Relaxed structures from a DFT study of CH2CHCHC adsorbed on Ru(10-11)

They can include metastable forms and reference structures, such as a clean host or a free molecule. Learned potentials proposed many of the starting structures, and made any amorphous part.

A slab (C4H4Ru56), relaxed in rev-vdW-DF2 with the first 28 atoms held:
64
Lattice="9.7555 0 0 -4.8777 9.4871 0 0 0 22.5" pbc="T T F"
Ru 3.493 0 6
Ru 8.371 1.355 6
Ru 3.493 2.711 6
Ru -1.385 4.066 6
Ru 3.493 5.421 6
Ru -1.385 6.777 6
Ru 3.493 8.132 6
Ru 0.866 0 6.343
Ru 5.743 1.355 6.343
Ru 0.866 2.711 6.343
Ru 5.744 4.066 6.343
Ru 0.866 5.421 6.343
Ru 5.744 6.777 6.343
Ru 0.866 8.132 6.343
Ru 7.241 0 8.058
Ru 2.363 1.355 8.058
Ru 7.241 2.711 8.058
Ru 2.363 4.066 8.058
Ru -2.515 5.421 8.058
Ru 2.363 6.777 8.058
Ru -2.515 8.132 8.058
Ru 4.614 0 8.401
Ru -0.264 1.355 8.401
Ru 4.614 2.711 8.401
Ru -0.264 4.066 8.401
Ru 4.614 5.421 8.401
Ru -0.264 6.777 8.401
Ru 4.614 8.132 8.401
Ru 1.231 0.012 10.117
Ru 6.116 4.06 10.141
Ru 1.228 5.431 10.141
Ru 6.09 1.359 10.16
Ru 1.209 2.72 10.152
Ru 6.112 6.791 10.153
Ru 1.206 8.131 10.151
Ru 3.47 6.79 10.443
Ru 8.344 0.006 10.492
Ru 3.467 1.363 10.493
Ru 8.343 2.713 10.508
Ru 3.483 4.071 10.482
Ru -1.408 5.414 10.475
Ru -1.411 8.134 10.491
Ru 0.123 1.373 12.146
Ru 5.007 2.699 12.143
Ru 0.149 4.078 12.139
Ru 4.982 5.421 12.127
Ru 0.126 6.772 12.139
Ru 4.98 8.154 12.16
Ru 0.135 9.469 12.154
Ru 2.313 0.027 12.412
Ru 7.212 1.347 12.431
Ru 2.342 2.718 12.422
Ru 7.247 4.05 12.473
Ru 2.341 5.423 12.46
Ru 2.372 8.134 12.508
Ru -2.512 6.796 12.552
C 3.852 6.786 13.322
C 4.765 6.071 14.185
C -2.503 5.626 14.405
C 6.156 6.56 14.439
H 6.963 4.53 14.45
H 4.391 5.283 14.856
H -1.592 5.817 14.977
H -3.475 7.491 15.007

A slab (C4H4Ru56), relaxed in rev-vdW-DF2 with the first 28 atoms held:
64
Lattice="9.7555 0 0 -4.8777 9.4871 0 0 0 22.5" pbc="T T F"
Ru 3.493 0 6
Ru 8.371 1.355 6
Ru 3.493 2.711 6
Ru -1.385 4.066 6
Ru 3.493 5.421 6
Ru -1.385 6.777 6
Ru 3.493 8.132 6
Ru 0.866 0 6.343
Ru 5.743 1.355 6.343
Ru 0.866 2.711 6.343
Ru 5.744 4.066 6.343
Ru 0.866 5.421 6.343
Ru 5.744 6.777 6.343
Ru 0.866 8.132 6.343
Ru 7.241 0 8.058
Ru 2.363 1.355 8.058
Ru 7.241 2.711 8.058
Ru 2.363 4.066 8.058
Ru -2.515 5.421 8.058
Ru 2.363 6.777 8.058
Ru -2.515 8.132 8.058
Ru 4.614 0 8.401
Ru -0.264 1.355 8.401
Ru 4.614 2.711 8.401
Ru -0.264 4.066 8.401
Ru 4.614 5.421 8.401
Ru -0.264 6.777 8.401
Ru 4.614 8.132 8.401
Ru 1.229 0.009 10.13
Ru 6.105 4.077 10.15
Ru 1.223 5.428 10.133
Ru 6.106 1.364 10.158
Ru 1.236 2.712 10.159
Ru 6.092 6.783 10.154
Ru 1.219 8.138 10.151
Ru 8.36 0.01 10.505
Ru 3.495 1.369 10.482
Ru 8.351 2.715 10.456
Ru 3.498 4.073 10.481
Ru -1.4 5.429 10.486
Ru 3.473 6.796 10.486
Ru -1.412 8.127 10.483
Ru 4.988 5.453 12.146
Ru 0.133 6.78 12.137
Ru 5.008 8.143 12.149
Ru 0.098 9.449 12.127
Ru 0.136 1.397 12.22
Ru 5.035 2.695 12.185
Ru 0.152 4.059 12.156
Ru 2.321 0.025 12.419
Ru 2.383 2.728 12.425
Ru 2.337 5.426 12.417
Ru -2.544 6.816 12.422
Ru 2.335 8.109 12.425
Ru 7.236 1.285 12.507
Ru 7.274 4.152 12.521
C -1.135 2.625 13.328
C 5.923 2.378 14.163
H 6.452 1.378 14.353
C -1.589 3.443 14.428
C 6.759 3.505 14.623
H 4.951 2.262 14.669
H -0.907 4.081 14.999
H 6.334 4.247 15.303

A slab (C4H4Ru56), relaxed in rev-vdW-DF2 with the first 28 atoms held:
64
Lattice="9.7555 0 0 -4.8777 9.4871 0 0 0 22.5" pbc="T T F"
Ru 3.493 0 6
Ru 8.371 1.355 6
Ru 3.493 2.711 6
Ru -1.385 4.066 6
Ru 3.493 5.421 6
Ru -1.385 6.777 6
Ru 3.493 8.132 6
Ru 0.866 0 6.343
Ru 5.743 1.355 6.343
Ru 0.866 2.711 6.343
Ru 5.744 4.066 6.343
Ru 0.866 5.421 6.343
Ru 5.744 6.777 6.343
Ru 0.866 8.132 6.343
Ru 7.241 0 8.058
Ru 2.363 1.355 8.058
Ru 7.241 2.711 8.058
Ru 2.363 4.066 8.058
Ru -2.515 5.421 8.058
Ru 2.363 6.777 8.058
Ru -2.515 8.132 8.058
Ru 4.614 0 8.401
Ru -0.264 1.355 8.401
Ru 4.614 2.711 8.401
Ru -0.264 4.066 8.401
Ru 4.614 5.421 8.401
Ru -0.264 6.777 8.401
Ru 4.614 8.132 8.401
Ru 1.229 2.706 10.135
Ru 6.099 4.081 10.147
Ru 6.089 6.778 10.142
Ru 1.234 8.149 10.114
Ru 1.21 0.002 10.16
Ru 6.091 1.366 10.15
Ru 1.235 5.426 10.166
Ru 8.335 0.003 10.51
Ru 3.465 1.362 10.495
Ru -1.394 2.72 10.495
Ru 3.457 4.061 10.478
Ru -1.402 5.42 10.454
Ru 3.467 6.792 10.478
Ru -1.413 8.136 10.477
Ru 5.001 0.021 12.132
Ru 0.131 1.34 12.149
Ru 5.016 2.729 12.143
Ru 4.989 5.429 12.144
Ru 0.066 6.793 12.132
Ru 0.112 4.056 12.182
Ru 5.027 8.115 12.151
Ru 7.21 1.366 12.426
Ru 2.368 2.677 12.425
Ru 2.329 8.148 12.435
Ru -2.537 9.482 12.431
Ru 7.212 4.073 12.465
Ru 2.38 5.423 12.549
Ru -2.525 6.78 12.503
C -1.022 5.458 13.325
C -0.149 4.768 14.248
C 1.855 6.442 14.443
C 1.249 5.137 14.518
H 1.172 7.314 14.463
H -0.557 3.988 14.904
H 2.767 6.589 15.03
H 1.787 4.391 15.113

A slab (C4H4Ru56), relaxed in rev-vdW-DF2 with the first 28 atoms held:
64
Lattice="9.7555 0 0 -4.8777 9.4871 0 0 0 22.5" pbc="T T F"
Ru 3.493 0 6
Ru 8.371 1.355 6
Ru 3.493 2.711 6
Ru -1.385 4.066 6
Ru 3.493 5.421 6
Ru -1.385 6.777 6
Ru 3.493 8.132 6
Ru 0.866 0 6.343
Ru 5.743 1.355 6.343
Ru 0.866 2.711 6.343
Ru 5.744 4.066 6.343
Ru 0.866 5.421 6.343
Ru 5.744 6.777 6.343
Ru 0.866 8.132 6.343
Ru 7.241 0 8.058
Ru 2.363 1.355 8.058
Ru 7.241 2.711 8.058
Ru 2.363 4.066 8.058
Ru -2.515 5.421 8.058
Ru 2.363 6.777 8.058
Ru -2.515 8.132 8.058
Ru 4.614 0 8.401
Ru -0.264 1.355 8.401
Ru 4.614 2.711 8.401
Ru -0.264 4.066 8.401
Ru 4.614 5.421 8.401
Ru -0.264 6.777 8.401
Ru 4.614 8.132 8.401
Ru 6.094 1.354 10.146
Ru 6.112 4.066 10.129
Ru 1.22 8.138 10.124
Ru 1.242 0.009 10.154
Ru 1.211 2.72 10.151
Ru 1.226 5.434 10.159
Ru 6.113 6.783 10.158
Ru 8.359 0.004 10.475
Ru 3.47 1.371 10.489
Ru 8.356 2.708 10.491
Ru 3.474 4.078 10.484
Ru -1.407 5.417 10.467
Ru 3.464 6.788 10.503
Ru -1.393 8.135 10.483
Ru 0.145 1.375 12.139
Ru 5.017 2.709 12.141
Ru 0.113 4.077 12.141
Ru 0.096 6.784 12.129
Ru 0.161 9.472 12.14
Ru 5.012 5.403 12.188
Ru 5.002 8.202 12.154
Ru 2.4 0.074 12.435
Ru 7.219 1.359 12.422
Ru 2.343 2.732 12.422
Ru 7.239 4.014 12.418
Ru 2.343 5.393 12.463
Ru -2.488 6.781 12.498
Ru 2.344 8.131 12.577
C 5.53 6.735 13.569
H 2.938 5.725 14.332
C 2.469 6.771 14.316
C 4.873 7.736 14.334
C 3.43 7.828 14.531
H 1.561 6.808 14.922
H -4.278 8.426 14.934
H 3.114 8.65 15.181

A slab (C4H4Ru56), relaxed in rev-vdW-DF2 with the first 28 atoms held:
64
Lattice="9.7555 0 0 -4.8777 9.4871 0 0 0 22.5" pbc="T T F"
Ru 3.493 0 6
Ru 8.371 1.355 6
Ru 3.493 2.711 6
Ru -1.385 4.066 6
Ru 3.493 5.421 6
Ru -1.385 6.777 6
Ru 3.493 8.132 6
Ru 0.866 0 6.343
Ru 5.743 1.355 6.343
Ru 0.866 2.711 6.343
Ru 5.744 4.066 6.343
Ru 0.866 5.421 6.343
Ru 5.744 6.777 6.343
Ru 0.866 8.132 6.343
Ru 7.241 0 8.058
Ru 2.363 1.355 8.058
Ru 7.241 2.711 8.058
Ru 2.363 4.066 8.058
Ru -2.515 5.421 8.058
Ru 2.363 6.777 8.058
Ru -2.515 8.132 8.058
Ru 4.614 0 8.401
Ru -0.264 1.355 8.401
Ru 4.614 2.711 8.401
Ru -0.264 4.066 8.401
Ru 4.614 5.421 8.401
Ru -0.264 6.777 8.401
Ru 4.614 8.132 8.401
Ru 6.091 1.367 10.139
Ru 6.092 4.068 10.14
Ru 1.235 5.437 10.138
Ru 1.213 8.145 10.149
Ru -3.645 9.484 10.131
Ru 1.238 2.714 10.16
Ru 6.085 6.777 10.154
Ru 8.351 0.014 10.488
Ru 3.468 1.348 10.469
Ru 8.355 2.72 10.454
Ru 3.467 4.067 10.487
Ru -1.399 5.419 10.486
Ru 3.467 6.791 10.499
Ru -1.412 8.134 10.489
Ru 4.998 0.025 12.145
Ru 4.986 2.71 12.137
Ru 0.102 6.827 12.132
Ru 5.006 8.122 12.147
Ru 0.126 1.345 12.179
Ru 0.126 4.134 12.166
Ru 5.004 5.404 12.151
Ru -2.552 6.76 12.421
Ru 2.332 8.158 12.422
Ru -2.527 9.441 12.432
Ru 7.217 1.345 12.471
Ru 2.386 2.679 12.511
Ru 7.235 4.062 12.484
Ru 2.335 5.465 12.46
C -1.072 2.67 13.304
C 1.039 4.389 14.137
C -0.076 2.169 14.228
C 1.183 2.926 14.358
H 1.974 4.964 14.431
H 0.199 4.888 14.649
H -0.296 1.368 14.944
H 1.902 2.561 15.11
